Relaxed structures from a DFT study of Al substituting for Co at the coincidence interface of Si-terminated CoSi2(111) with Ta-terminated WC-type TaN(0001)

They can include metastable forms and reference structures, such as a clean host or a free molecule. Learned potentials proposed many of the starting structures, and made any amorphous part.

A periodic cell (AlCo34N36Si70Ta48), relaxed in r2SCAN with the first 45 atoms held:
189
Lattice="9.3964 3.255 0 -7.5171 6.51 0 -0.1639 0.9145 26.5371" pbc="T T T"
Si 1.687 0.742 0.128
Si -0.131 4.011 0.103
Si 3.576 4.045 0.129
Si 7.318 3.988 0.099
Si -3.946 4.058 0.101
Si -2.024 7.272 0.135
Si 1.707 7.274 0.096
N 1.868 2.199 21.622
N -0.972 2.737 21.575
N 6.531 3.838 21.599
N 3.727 4.382 21.619
N 0.939 4.903 21.608
N -1.88 5.462 21.583
N -4.708 6.033 21.604
N 5.61 6.568 21.572
N -2.832 8.194 21.626
N 2.803 7.103 21.67
N -0.011 7.632 21.677
N 1.852 9.805 21.669
Ta 0.573 3.221 23.025
Ta 5.259 4.99 23.018
Ta -3.072 6.56 23.031
Ta -2.212 3.837 23.082
Ta 8.086 4.396 23.073
Ta 2.438 5.461 23.113
Ta -0.325 5.97 23.085
Ta -5.94 7.055 23.11
Ta 4.397 7.661 23.074
Ta -1.253 8.77 23.114
Ta 3.425 2.756 23.169
Ta 1.547 8.18 23.328
Si 5.187 3.729 25.204
Si 1.699 3.808 25.207
Si 3.328 7.011 25.234
Si -0.369 7.232 25.238
Si -4.138 7.261 25.209
Si 1.672 10.322 25.232
Si -2.219 3.852 25.54
Co -0.35 2.758 25.626
Co -2.204 6.015 25.647
Co 5.301 6.028 25.629
Co -5.937 5.936 25.697
Co 1.456 6.027 25.702
Co -0.284 9.345 25.703
Co 3.421 2.764 26.134
Si -0.198 1.857 1.565
Si -5.831 5.114 1.576
Si -2.064 5.124 1.573
Si 1.679 5.125 1.58
Si 5.44 5.134 1.567
Si -0.186 8.384 1.581
Si 3.557 1.874 1.785
Co -3.948 4.042 2.336
Co -0.201 4.03 2.332
Co 7.316 4.048 2.335
Co 1.683 7.295 2.34
Co 1.647 0.762 2.369
Co 3.563 4.082 2.371
Co -2.044 7.279 2.374
Si -2.082 2.96 3.135
Si 1.668 2.96 3.129
Si 5.446 2.969 3.136
Si -3.958 6.203 3.14
Si -0.178 6.192 3.128
Si 3.562 6.242 3.135
Si 1.653 9.457 3.142
Si -3.984 4.064 4.649
Si -0.237 4.059 4.644
Si 7.289 4.074 4.647
Si 1.649 0.803 4.665
Si 3.524 4.067 4.667
Si -2.106 7.327 4.671
Si 1.649 7.323 4.652
Co -2.116 2.986 5.432
Co 1.639 2.973 5.403
Co 5.411 2.995 5.418
Co -3.982 6.237 5.424
Co -0.235 6.231 5.409
Co 3.528 6.237 5.415
Co 1.641 9.501 5.428
Si -0.243 1.906 6.195
Si 3.525 1.905 6.163
Si 1.642 5.15 6.161
Si -2.111 5.157 6.2
Si 5.401 5.161 6.207
Si -0.236 8.406 6.164
Si 3.526 8.408 6.154
Si -2.18 3.02 7.712
Si 1.602 2.994 7.674
Si 5.383 3.029 7.695
Si 3.508 6.239 7.695
Si -3.99 6.278 7.704
Si -0.254 6.26 7.692
Si 1.623 9.521 7.706
Co 3.538 8.405 8.445
Co -0.315 1.967 8.529
Co 3.503 1.968 8.456
Co -2.128 5.18 8.532
Co 1.623 5.152 8.451
Co -0.271 8.433 8.456
Co 5.365 5.179 8.55
Si -5.899 7.343 9.089
Si 1.63 7.345 9.165
Si -4.005 4.087 9.302
Si -0.251 4.132 9.261
Si 3.487 4.102 9.291
Si 7.226 4.078 9.268
Si -2.167 7.382 9.25
Si 3.425 1.952 10.698
Si 1.671 5.235 10.667
Si -2.248 5.29 10.737
Si 3.528 8.418 10.693
Si -0.295 8.466 10.657
Si -0.371 1.868 10.755
Si 5.33 5.18 10.81
Co -5.985 7.347 11.3
Co 1.656 7.361 11.443
Co -2.28 7.388 11.629
Co 7.133 3.953 11.754
Co -3.89 4.065 11.811
Co 3.398 4.192 11.804
Si 5.181 3.016 12.149
Si -2.096 2.789 12.197
Al -0.235 4.42 12.203
Si -4.282 6.308 12.229
Si 3.528 6.403 12.204
Si 1.679 9.542 12.219
Si 1.688 2.775 12.311
Si -0.258 6.91 12.374
Ta 5.326 4.941 14.153
Ta 3.463 2.767 14.325
Ta 8.118 4.357 14.328
Ta -5.959 7.113 14.264
Ta 1.563 8.111 14.348
Ta -1.227 8.675 14.328
Ta -2.194 3.87 14.431
Ta 2.482 5.436 14.357
Ta -3.08 6.551 14.418
Ta 4.406 7.664 14.357
Ta 0.599 3.279 14.498
Ta -0.309 5.924 14.536
N 1.894 2.197 15.831
N 6.562 3.837 15.763
N 3.757 4.373 15.774
N -4.698 6.021 15.813
N 5.613 6.549 15.801
N 2.822 7.07 15.821
N -2.806 8.179 15.837
N 1.871 9.785 15.787
N -0.968 2.732 15.874
N 0.955 4.894 15.927
N -1.888 5.457 15.925
N 0.005 7.627 15.871
Ta 5.314 4.916 17.225
Ta 3.447 2.746 17.263
Ta 0.621 3.277 17.313
Ta -2.21 3.824 17.296
Ta 8.132 4.366 17.26
Ta 2.508 5.46 17.284
Ta -0.315 6.004 17.337
Ta -3.143 6.551 17.291
Ta -5.96 7.084 17.257
Ta 4.371 7.631 17.264
Ta 1.562 8.173 17.283
Ta -1.257 8.72 17.269
N 1.878 2.196 18.728
N -0.957 2.735 18.73
N 6.561 3.834 18.707
N 3.75 4.375 18.715
N 0.94 4.917 18.747
N -1.891 5.461 18.743
N -4.716 6.007 18.72
N 5.616 6.544 18.71
N 2.806 7.093 18.739
N -2.827 8.184 18.729
N 1.867 9.796 18.73
N -0.003 7.642 18.751
Ta 3.432 2.752 20.187
Ta 0.617 3.287 20.174
Ta -2.21 3.834 20.166
Ta 8.122 4.368 20.174
Ta 5.304 4.92 20.151
Ta 2.496 5.467 20.193
Ta -0.317 6.008 20.198
Ta -3.146 6.556 20.171
Ta -5.97 7.09 20.186
Ta 4.364 7.643 20.175
Ta 1.552 8.178 20.234
Ta -1.266 8.719 20.189

A periodic cell (AlCo34N36Si70Ta48), relaxed in r2SCAN with the first 45 atoms held:
189
Lattice="9.3964 3.255 0 -7.5171 6.51 0 -0.1639 0.9145 26.5371" pbc="T T T"
Si 1.687 0.742 0.128
Si -0.131 4.011 0.103
Si 3.576 4.045 0.129
Si 7.318 3.988 0.099
Si -3.946 4.058 0.101
Si -2.024 7.272 0.135
Si 1.707 7.274 0.096
N 1.868 2.199 21.622
N -0.972 2.737 21.575
N 6.531 3.838 21.599
N 3.727 4.382 21.619
N 0.939 4.903 21.608
N -1.88 5.462 21.583
N -4.708 6.033 21.604
N 5.61 6.568 21.572
N -2.832 8.194 21.626
N 2.803 7.103 21.67
N -0.011 7.632 21.677
N 1.852 9.805 21.669
Ta 0.573 3.221 23.025
Ta 5.259 4.99 23.018
Ta -3.072 6.56 23.031
Ta -2.212 3.837 23.082
Ta 8.086 4.396 23.073
Ta 2.438 5.461 23.113
Ta -0.325 5.97 23.085
Ta -5.94 7.055 23.11
Ta 4.397 7.661 23.074
Ta -1.253 8.77 23.114
Ta 3.425 2.756 23.169
Ta 1.547 8.18 23.328
Si 5.187 3.729 25.204
Si 1.699 3.808 25.207
Si 3.328 7.011 25.234
Si -0.369 7.232 25.238
Si -4.138 7.261 25.209
Si 1.672 10.322 25.232
Si -2.219 3.852 25.54
Co -0.35 2.758 25.626
Co -2.204 6.015 25.647
Co 5.301 6.028 25.629
Co -5.937 5.936 25.697
Co 1.456 6.027 25.702
Co -0.284 9.345 25.703
Co 3.421 2.764 26.134
Si -0.163 1.808 1.564
Si -5.793 5.066 1.576
Si -2.022 5.074 1.572
Si 1.717 5.073 1.581
Si 5.478 5.079 1.566
Si -0.146 8.332 1.581
Si 3.609 1.804 1.788
Co -3.903 3.982 2.331
Co -0.152 3.97 2.337
Co 7.36 3.988 2.334
Co 1.731 7.235 2.341
Co 1.689 0.706 2.369
Co 3.608 4.014 2.372
Co -1.991 7.219 2.375
Si -2.028 2.891 3.125
Si 1.722 2.888 3.143
Si 5.502 2.896 3.146
Si -3.905 6.135 3.125
Si -0.122 6.125 3.135
Si 3.618 6.17 3.13
Si 1.703 9.388 3.141
Si -3.885 3.94 4.64
Si -0.126 3.928 4.65
Si 7.385 3.935 4.646
Si 3.639 3.926 4.674
Si -5.78 7.182 4.665
Si -1.996 7.188 4.671
Si 1.755 7.183 4.652
Co -2.013 2.847 5.412
Co 1.761 2.834 5.429
Co 5.527 2.842 5.434
Co -3.885 6.111 5.397
Co -0.115 6.095 5.419
Co 3.645 6.094 5.414
Co 1.737 9.342 5.428
Si -0.132 1.754 6.156
Si 3.648 1.755 6.194
Si -2.002 5.013 6.16
Si 1.765 5.006 6.168
Si 5.523 5.004 6.207
Si -0.12 8.25 6.214
Si 3.639 8.265 6.152
Si -2.006 2.801 7.696
Si 1.774 2.787 7.707
Si 5.572 2.82 7.709
Si -0.098 6.039 7.7
Si 3.673 6.033 7.696
Si -3.858 6.078 7.668
Si 1.774 9.276 7.712
Co 3.701 8.192 8.44
Co -0.151 1.688 8.454
Co 3.719 1.73 8.513
Co -2.003 4.97 8.454
Co 1.793 4.958 8.463
Co 5.543 4.96 8.548
Co -0.105 8.189 8.548
Si -5.739 7.133 9.089
Si -0.103 3.865 9.184
Si 1.831 7.123 9.235
Si 7.402 3.844 9.31
Si -3.847 3.862 9.283
Si 3.663 3.89 9.276
Si -1.963 7.1 9.259
Si -0.13 1.661 10.7
Si 3.641 1.774 10.742
Si -1.97 4.835 10.659
Si 1.824 4.924 10.673
Si 3.73 8.217 10.68
Si 5.559 4.945 10.808
Si 0.038 8.18 10.762
Co -5.721 7.151 11.302
Co -0.122 3.827 11.482
Co 1.922 7.185 11.586
Co 7.308 3.707 11.806
Co -3.72 3.833 11.798
Co 3.589 3.971 11.772
Si 3.761 6.126 12.144
Si -1.856 2.614 12.218
Si 1.752 2.669 12.22
Si 5.325 2.791 12.188
Al -1.803 6.865 12.211
Si 1.922 9.429 12.229
Si 0.43 5.805 12.311
Si -4.165 6.013 12.333
Ta 5.316 4.946 14.151
Ta 3.42 2.821 14.327
Ta 2.433 5.503 14.312
Ta -5.951 7.133 14.266
Ta 4.363 7.654 14.327
Ta 0.539 3.361 14.351
Ta -2.237 3.904 14.376
Ta 8.131 4.378 14.354
Ta 1.517 8.162 14.397
Ta -1.251 8.733 14.428
Ta -0.413 6.056 14.524
Ta -3.154 6.609 14.514
N 1.845 2.251 15.784
N -0.987 2.776 15.823
N 6.559 3.877 15.8
N 3.738 4.416 15.757
N -4.746 6.025 15.837
N 5.599 6.577 15.781
N 2.783 7.104 15.829
N 1.861 9.815 15.808
N 0.908 4.944 15.863
N -1.937 5.486 15.933
N -0.027 7.661 15.918
N -2.843 8.233 15.881
Ta 5.294 4.947 17.225
Ta 3.415 2.781 17.262
Ta 0.599 3.312 17.267
Ta -2.227 3.85 17.279
Ta 8.117 4.401 17.263
Ta 2.481 5.484 17.264
Ta -0.34 6.026 17.334
Ta -3.171 6.577 17.319
Ta -5.984 7.115 17.258
Ta 4.347 7.651 17.262
Ta 1.543 8.199 17.3
Ta -1.28 8.751 17.304
N 1.857 2.222 18.718
N -0.968 2.76 18.718
N 6.549 3.86 18.714
N 3.732 4.397 18.71
N 0.924 4.932 18.732
N -1.906 5.475 18.745
N -4.737 6.022 18.725
N 5.604 6.563 18.707
N 2.791 7.108 18.738
N -2.847 8.206 18.741
N 1.855 9.817 18.735
N -0.017 7.656 18.762
Ta 3.421 2.764 20.187
Ta 0.608 3.298 20.163
Ta -2.217 3.843 20.163
Ta 8.115 4.38 20.174
Ta 5.295 4.931 20.151
Ta 2.487 5.476 20.187
Ta -0.324 6.016 20.198
Ta -3.155 6.564 20.177
Ta -5.978 7.101 20.186
Ta 4.356 7.651 20.176
Ta 1.546 8.187 20.238
Ta -1.274 8.729 20.198

A periodic cell (AlCo34N36Si70Ta48), relaxed in r2SCAN with the first 45 atoms held:
189
Lattice="9.3964 3.255 0 -7.5171 6.51 0 -0.1639 0.9145 26.5371" pbc="T T T"
Si 1.687 0.742 0.128
Si -0.131 4.011 0.103
Si 3.576 4.045 0.129
Si 7.318 3.988 0.099
Si -3.946 4.058 0.101
Si -2.024 7.272 0.135
Si 1.707 7.274 0.096
N 1.868 2.199 21.622
N -0.972 2.737 21.575
N 6.531 3.838 21.599
N 3.727 4.382 21.619
N 0.939 4.903 21.608
N -1.88 5.462 21.583
N -4.708 6.033 21.604
N 5.61 6.568 21.572
N -2.832 8.194 21.626
N 2.803 7.103 21.67
N -0.011 7.632 21.677
N 1.852 9.805 21.669
Ta 0.573 3.221 23.025
Ta 5.259 4.99 23.018
Ta -3.072 6.56 23.031
Ta -2.212 3.837 23.082
Ta 8.086 4.396 23.073
Ta 2.438 5.461 23.113
Ta -0.325 5.97 23.085
Ta -5.94 7.055 23.11
Ta 4.397 7.661 23.074
Ta -1.253 8.77 23.114
Ta 3.425 2.756 23.169
Ta 1.547 8.18 23.328
Si 5.187 3.729 25.204
Si 1.699 3.808 25.207
Si 3.328 7.011 25.234
Si -0.369 7.232 25.238
Si -4.138 7.261 25.209
Si 1.672 10.322 25.232
Si -2.219 3.852 25.54
Co -0.35 2.758 25.626
Co -2.204 6.015 25.647
Co 5.301 6.028 25.629
Co -5.937 5.936 25.697
Co 1.456 6.027 25.702
Co -0.284 9.345 25.703
Co 3.421 2.764 26.134
Si -0.196 1.803 1.563
Si -2.057 5.069 1.571
Si 1.683 5.066 1.58
Si 5.444 5.076 1.567
Si -0.181 8.327 1.582
Si 3.57 8.316 1.577
Si 3.559 1.797 1.786
Co -3.943 3.978 2.332
Co -0.194 3.964 2.334
Co 7.318 3.981 2.331
Co 1.69 7.227 2.335
Co 1.646 0.699 2.372
Co 3.566 4.008 2.37
Co -2.039 7.212 2.375
Si -2.077 2.883 3.127
Si 1.673 2.883 3.147
Si 5.45 2.889 3.136
Si -3.957 6.127 3.136
Si -0.172 6.119 3.125
Si 3.57 6.164 3.128
Si 1.655 9.378 3.138
Si -3.975 3.925 4.64
Si -0.219 3.911 4.643
Si 7.298 3.921 4.641
Si 1.667 7.179 4.646
Si 3.539 3.914 4.669
Si -5.868 7.179 4.666
Si -2.101 7.17 4.671
Co -2.107 2.822 5.416
Co 1.656 2.826 5.438
Co 5.422 2.829 5.42
Co -4 6.089 5.418
Co -0.212 6.078 5.403
Co 3.547 6.08 5.41
Co 1.653 9.343 5.423
Si -2.109 4.998 6.14
Si -0.23 1.739 6.181
Si 3.54 1.738 6.189
Si 1.663 4.999 6.177
Si 5.413 4.985 6.2
Si -0.224 8.246 6.167
Si 3.527 8.237 6.184
Si -2.159 2.775 7.69
Si 1.667 2.783 7.708
Si 5.389 2.797 7.691
Si -4.031 6.046 7.692
Si 3.546 6.002 7.686
Si -0.258 6.068 7.671
Si 1.642 9.286 7.687
Co -2.175 4.962 8.43
Co -0.27 1.7 8.513
Co 3.55 1.711 8.517
Co 5.389 4.933 8.549
Co 1.653 4.986 8.492
Co 3.496 8.132 8.504
Co -0.259 8.216 8.468
Si -0.28 3.917 8.982
Si -5.867 7.094 9.113
Si 1.589 7.117 9.245
Si -3.992 3.824 9.273
Si 7.221 3.831 9.267
Si 3.514 3.859 9.311
Si -2.117 7.075 9.271
Si -0.336 1.308 10.713
Si -2.136 4.812 10.653
Si 1.627 4.852 10.729
Si 3.598 8.042 10.742
Si -0.374 8.204 10.671
Si 5.408 4.857 10.828
Si -3.979 8.078 10.75
Co -0.095 3.437 11.106
Co -5.863 6.929 11.334
Co -1.974 6.921 11.733
Co -3.831 3.717 11.806
Co 7.157 3.679 11.848
Co 3.456 3.907 11.791
Si 1.695 2.471 12.215
Si -1.898 2.612 12.189
Si 5.181 2.639 12.23
Si -4.085 5.933 12.237
Si 3.594 6.091 12.173
Al 1.192 6.972 12.16
Si -0.47 5.12 12.3
Si 1.753 9.413 12.387
Ta 5.323 4.934 14.141
Ta 3.425 2.806 14.34
Ta 0.544 3.354 14.336
Ta -5.937 7.121 14.268
Ta 4.418 7.654 14.336
Ta -2.222 3.905 14.384
Ta 8.129 4.393 14.376
Ta 2.486 5.475 14.378
Ta -3.088 6.634 14.422
Ta -1.205 8.724 14.407
Ta -0.317 6.105 14.469
Ta 1.59 8.188 14.512
N 1.857 2.246 15.787
N -0.968 2.784 15.829
N 6.574 3.872 15.803
N 3.758 4.403 15.785
N -4.695 6.036 15.809
N 5.62 6.569 15.78
N 0.923 4.949 15.865
N -1.887 5.504 15.884
N 2.833 7.093 15.869
N 0.015 7.681 15.933
N -2.815 8.236 15.854
N 1.881 9.847 15.851
Ta 5.315 4.945 17.231
Ta 3.434 2.778 17.262
Ta 0.615 3.315 17.266
Ta -2.207 3.86 17.271
Ta 8.134 4.408 17.275
Ta 2.502 5.482 17.284
Ta -0.321 6.031 17.32
Ta -3.144 6.581 17.288
Ta -5.958 7.119 17.261
Ta 4.377 7.656 17.267
Ta 1.569 8.203 17.334
Ta -1.263 8.752 17.298
N 1.87 2.223 18.718
N -0.955 2.766 18.719
N 6.56 3.86 18.717
N 3.747 4.394 18.715
N 0.934 4.934 18.732
N -1.891 5.48 18.733
N -4.714 6.027 18.72
N 5.621 6.565 18.707
N -2.833 8.204 18.734
N 1.87 9.825 18.745
N 2.81 7.108 18.75
N -0.006 7.657 18.764
Ta 3.429 2.763 20.187
Ta 0.615 3.299 20.164
Ta -2.209 3.846 20.16
Ta 8.122 4.382 20.177
Ta 5.303 4.932 20.153
Ta 2.494 5.476 20.192
Ta -0.318 6.016 20.195
Ta -3.146 6.566 20.17
Ta -5.968 7.103 20.187
Ta 4.367 7.653 20.177
Ta 1.553 8.188 20.246
Ta -1.268 8.729 20.197

A periodic cell (AlCo34N36Si70Ta48), relaxed in r2SCAN with the first 45 atoms held:
189
Lattice="9.3964 3.255 0 -7.5171 6.51 0 -0.1639 0.9145 26.5371" pbc="T T T"
Si 1.687 0.742 0.128
Si -0.131 4.011 0.103
Si 3.576 4.045 0.129
Si 7.318 3.988 0.099
Si -3.946 4.058 0.101
Si -2.024 7.272 0.135
Si 1.707 7.274 0.096
N 1.868 2.199 21.622
N -0.972 2.737 21.575
N 6.531 3.838 21.599
N 3.727 4.382 21.619
N 0.939 4.903 21.608
N -1.88 5.462 21.583
N -4.708 6.033 21.604
N 5.61 6.568 21.572
N -2.832 8.194 21.626
N 2.803 7.103 21.67
N -0.011 7.632 21.677
N 1.852 9.805 21.669
Ta 0.573 3.221 23.025
Ta 5.259 4.99 23.018
Ta -3.072 6.56 23.031
Ta -2.212 3.837 23.082
Ta 8.086 4.396 23.073
Ta 2.438 5.461 23.113
Ta -0.325 5.97 23.085
Ta -5.94 7.055 23.11
Ta 4.397 7.661 23.074
Ta -1.253 8.77 23.114
Ta 3.425 2.756 23.169
Ta 1.547 8.18 23.328
Si 5.187 3.729 25.204
Si 1.699 3.808 25.207
Si 3.328 7.011 25.234
Si -0.369 7.232 25.238
Si -4.138 7.261 25.209
Si 1.672 10.322 25.232
Si -2.219 3.852 25.54
Co -0.35 2.758 25.626
Co -2.204 6.015 25.647
Co 5.301 6.028 25.629
Co -5.937 5.936 25.697
Co 1.456 6.027 25.702
Co -0.284 9.345 25.703
Co 3.421 2.764 26.134
Si -0.163 1.919 1.568
Si -5.796 5.177 1.581
Si -2.027 5.186 1.574
Si 1.713 5.192 1.578
Si 5.472 5.2 1.567
Si -0.156 8.445 1.58
Si 3.607 1.963 1.787
Co -3.907 4.126 2.337
Co -0.157 4.107 2.333
Co 7.354 4.122 2.331
Co 1.72 7.374 2.339
Co 1.695 0.843 2.368
Co 3.601 4.169 2.377
Co -2.006 7.354 2.375
Si -2.035 3.048 3.119
Si 1.718 3.053 3.134
Si 5.491 3.058 3.133
Si -0.133 6.285 3.13
Si 3.607 6.34 3.141
Si 1.697 9.551 3.138
Si -3.91 6.302 3.152
Si -0.137 4.221 4.644
Si 7.379 4.233 4.643
Si 1.728 7.485 4.649
Si 1.741 0.976 4.671
Si -3.902 4.244 4.652
Si 3.613 4.255 4.673
Si -2.025 7.486 4.672
Co -2.019 3.169 5.403
Co 1.745 3.156 5.414
Co 5.492 3.169 5.408
Co -0.144 6.399 5.414
Co 3.612 6.447 5.423
Co 1.743 9.668 5.426
Co -3.899 6.426 5.451
Si -0.146 8.594 6.143
Si -0.142 2.093 6.159
Si 3.621 2.106 6.212
Si -2.019 5.345 6.199
Si 1.744 5.344 6.165
Si -5.774 5.363 6.211
Si 5.498 5.355 6.152
Si -2.016 3.279 7.687
Si 1.768 3.267 7.69
Si 5.484 3.281 7.684
Si -0.133 6.498 7.694
Si -3.859 6.562 7.727
Si 3.624 6.55 7.694
Si 1.757 9.789 7.709
Co 5.488 5.464 8.439
Co -0.169 8.69 8.428
Co -0.129 2.233 8.457
Co 3.639 2.232 8.546
Co 1.775 5.431 8.466
Co -2.011 5.455 8.535
Co -5.705 5.489 8.56
Si 7.379 4.37 9.138
Si 1.737 7.631 9.084
Si 1.75 1.186 9.26
Si -3.859 4.35 9.256
Si -0.095 4.407 9.275
Si 3.642 4.409 9.291
Si -2.021 7.652 9.292
Si -0.1 2.305 10.659
Si 5.52 5.482 10.671
Si -1.85 5.608 10.731
Si 1.785 5.605 10.71
Si -0.175 8.786 10.678
Si 3.647 2.342 10.802
Si -5.738 5.682 10.781
Co 1.8 7.82 11.288
Co 7.377 4.421 11.405
Co 1.683 1.418 11.705
Co -0.068 4.609 11.741
Co 3.727 4.556 11.797
Co -2.079 7.665 11.795
Si 1.835 3.569 12.145
Si 5.571 3.347 12.188
Al -3.607 4.349 12.157
Si -4.108 6.764 12.21
Si 0.057 6.905 12.229
Si 1.734 9.864 12.215
Si 3.431 6.747 12.292
Si -1.5 3.009 12.392
Ta 3.435 2.656 14.181
Ta 0.542 3.195 14.333
Ta 8.076 4.309 14.34
Ta 5.289 4.867 14.322
Ta 2.478 5.344 14.314
Ta -5.976 7.029 14.325
Ta 1.562 8.066 14.277
Ta -0.366 5.88 14.445
Ta -3.117 6.456 14.446
Ta -1.258 8.6 14.366
Ta -2.272 3.805 14.515
Ta 4.369 7.584 14.474
N 1.866 2.151 15.769
N 6.528 3.775 15.809
N 3.734 4.311 15.764
N 0.912 4.839 15.843
N 2.782 7.012 15.824
N -0.009 7.56 15.83
N -2.828 8.129 15.816
N 1.846 9.74 15.789
N -0.975 2.679 15.862
N -1.908 5.411 15.934
N -4.726 5.971 15.87
N 5.589 6.487 15.905
Ta 3.421 2.706 17.234
Ta 0.606 3.239 17.265
Ta -2.22 3.785 17.323
Ta 8.117 4.324 17.267
Ta 5.294 4.868 17.267
Ta 2.478 5.411 17.262
Ta -0.329 5.962 17.302
Ta -3.16 6.516 17.304
Ta -5.98 7.05 17.262
Ta 4.349 7.591 17.306
Ta 1.541 8.13 17.269
Ta -1.274 8.676 17.271
N 1.863 2.175 18.713
N -0.958 2.708 18.726
N 6.551 3.801 18.72
N 3.728 4.341 18.713
N 0.925 4.887 18.725
N -1.897 5.439 18.744
N -4.73 5.984 18.733
N 5.604 6.516 18.735
N 2.784 7.062 18.738
N -0.015 7.608 18.741
N -2.844 8.16 18.722
N 1.854 9.766 18.73
Ta 3.423 2.737 20.181
Ta 0.611 3.273 20.163
Ta -2.214 3.82 20.172
Ta 8.117 4.353 20.177
Ta 5.295 4.902 20.161
Ta 2.486 5.45 20.186
Ta -0.322 5.992 20.189
Ta -3.152 6.542 20.174
Ta -5.977 7.078 20.186
Ta 4.355 7.628 20.186
Ta 1.544 8.162 20.231
Ta -1.272 8.703 20.189

A periodic cell (AlCo34N36Si70Ta48), relaxed in r2SCAN with the first 45 atoms held:
189
Lattice="9.3964 3.255 0 -7.5171 6.51 0 -0.1639 0.9145 26.5371" pbc="T T T"
Si 1.687 0.742 0.128
Si -0.131 4.011 0.103
Si 3.576 4.045 0.129
Si 7.318 3.988 0.099
Si -3.946 4.058 0.101
Si -2.024 7.272 0.135
Si 1.707 7.274 0.096
N 1.868 2.199 21.622
N -0.972 2.737 21.575
N 6.531 3.838 21.599
N 3.727 4.382 21.619
N 0.939 4.903 21.608
N -1.88 5.462 21.583
N -4.708 6.033 21.604
N 5.61 6.568 21.572
N -2.832 8.194 21.626
N 2.803 7.103 21.67
N -0.011 7.632 21.677
N 1.852 9.805 21.669
Ta 0.573 3.221 23.025
Ta 5.259 4.99 23.018
Ta -3.072 6.56 23.031
Ta -2.212 3.837 23.082
Ta 8.086 4.396 23.073
Ta 2.438 5.461 23.113
Ta -0.325 5.97 23.085
Ta -5.94 7.055 23.11
Ta 4.397 7.661 23.074
Ta -1.253 8.77 23.114
Ta 3.425 2.756 23.169
Ta 1.547 8.18 23.328
Si 5.187 3.729 25.204
Si 1.699 3.808 25.207
Si 3.328 7.011 25.234
Si -0.369 7.232 25.238
Si -4.138 7.261 25.209
Si 1.672 10.322 25.232
Si -2.219 3.852 25.54
Co -0.35 2.758 25.626
Co -2.204 6.015 25.647
Co 5.301 6.028 25.629
Co -5.937 5.936 25.697
Co 1.456 6.027 25.702
Co -0.284 9.345 25.703
Co 3.421 2.764 26.134
Si -0.142 1.782 1.564
Si -2.001 5.048 1.567
Si 1.736 5.047 1.577
Si 5.499 5.054 1.564
Si -0.127 8.303 1.579
Si 3.618 8.296 1.576
Si 3.636 1.764 1.786
Co -0.127 3.942 2.331
Co -3.884 3.955 2.325
Co 7.386 3.955 2.329
Co 1.75 7.2 2.341
Co 3.635 3.98 2.364
Co -5.804 7.184 2.368
Co -1.964 7.183 2.381
Si -2.002 2.859 3.107
Si 1.753 2.855 3.129
Si 5.532 2.858 3.134
Si -3.877 6.096 3.132
Si -0.096 6.086 3.148
Si 3.643 6.134 3.118
Si 1.732 9.348 3.136
Si -3.839 3.869 4.631
Si -0.077 3.867 4.637
Si 7.442 3.864 4.637
Si 3.69 3.85 4.666
Si -5.724 7.103 4.661
Si -1.944 7.104 4.675
Si 1.801 7.111 4.651
Co -1.959 2.782 5.382
Co 1.809 2.76 5.409
Co 5.589 2.762 5.417
Co -3.832 6.023 5.409
Co -0.061 6.016 5.441
Co 3.697 6.018 5.399
Co 1.799 9.265 5.424
Si -0.079 1.684 6.113
Si 3.704 1.678 6.151
Si -1.943 4.928 6.178
Si 1.827 4.925 6.164
Si 5.584 4.926 6.169
Si -0.06 8.169 6.218
Si 3.698 8.174 6.17
Si -1.917 2.716 7.662
Si 1.863 2.686 7.682
Si 5.644 2.691 7.694
Si -3.78 5.935 7.686
Si -0.026 5.935 7.723
Si 3.751 5.923 7.681
Si 1.858 9.128 7.7
Co -0.064 1.551 8.388
Co -3.725 8.108 8.44
Co -1.924 4.859 8.499
Co 1.882 4.857 8.46
Co 5.638 4.859 8.477
Co 3.77 8.049 8.485
Co -0.012 8.08 8.563
Si -0.014 3.74 9.119
Si -5.657 7.01 9.059
Si 7.481 3.738 9.221
Si 3.764 3.757 9.221
Si -3.744 3.747 9.301
Si -1.886 6.977 9.325
Si 1.906 6.982 9.287
Si 0.014 1.487 10.611
Si -3.809 8.034 10.616
Si 1.937 4.774 10.709
Si 5.627 4.836 10.717
Si 3.814 7.997 10.741
Si -1.84 4.764 10.771
Si 0.068 7.825 10.772
Co 0.062 3.588 11.338
Co -5.628 6.956 11.29
Co 3.769 3.737 11.598
Co 1.981 6.978 11.749
Co -3.639 3.641 11.786
Co -1.718 6.8 11.87
Al 7.14 3.365 12.097
Si -1.673 2.549 12.24
Si 1.871 2.511 12.212
Si 0.246 5.585 12.212
Si -3.857 5.851 12.179
Si 3.841 5.892 12.172
Si 2.088 9.238 12.214
Si 4.909 2.174 12.517
Ta 0.498 3.378 14.284
Ta -2.284 3.925 14.345
Ta 5.27 4.949 14.258
Ta 2.399 5.515 14.316
Ta -5.957 7.143 14.27
Ta 4.346 7.679 14.256
Ta 3.361 2.848 14.416
Ta 8.102 4.406 14.401
Ta -3.141 6.667 14.439
Ta 1.492 8.196 14.421
Ta -0.419 6.112 14.5
Ta -1.242 8.759 14.501
N 1.814 2.256 15.8
N -1.007 2.806 15.81
N 3.721 4.454 15.813
N 0.879 4.963 15.84
N -4.744 6.043 15.798
N 5.577 6.59 15.769
N 2.769 7.116 15.814
N 1.858 9.833 15.828
N 6.537 3.895 15.868
N -1.943 5.512 15.899
N -0.029 7.683 15.943
N -2.872 8.25 15.895
Ta 4.339 7.668 17.244
Ta 3.397 2.795 17.287
Ta 0.582 3.327 17.256
Ta -2.24 3.87 17.267
Ta 8.107 4.416 17.279
Ta 5.281 4.964 17.253
Ta 2.466 5.499 17.267
Ta -0.354 6.037 17.322
Ta -3.182 6.588 17.298
Ta -5.992 7.125 17.255
Ta 1.538 8.212 17.311
Ta -1.293 8.762 17.33
N 1.843 2.23 18.721
N -0.976 2.775 18.716
N 6.543 3.87 18.731
N 3.72 4.41 18.724
N 0.912 4.942 18.728
N -1.914 5.484 18.736
N -4.741 6.03 18.718
N 5.595 6.579 18.708
N 2.787 7.118 18.736
N -2.858 8.209 18.747
N 1.85 9.828 18.741
N -0.023 7.662 18.767
Ta 3.415 2.768 20.193
Ta 0.602 3.304 20.161
Ta -2.221 3.85 20.159
Ta 8.112 4.386 20.178
Ta 5.29 4.938 20.158
Ta 2.481 5.482 20.189
Ta -0.329 6.02 20.195
Ta -3.16 6.568 20.173
Ta -5.981 7.106 20.186
Ta 4.353 7.657 20.172
Ta 1.542 8.191 20.241
Ta -1.278 8.733 20.204
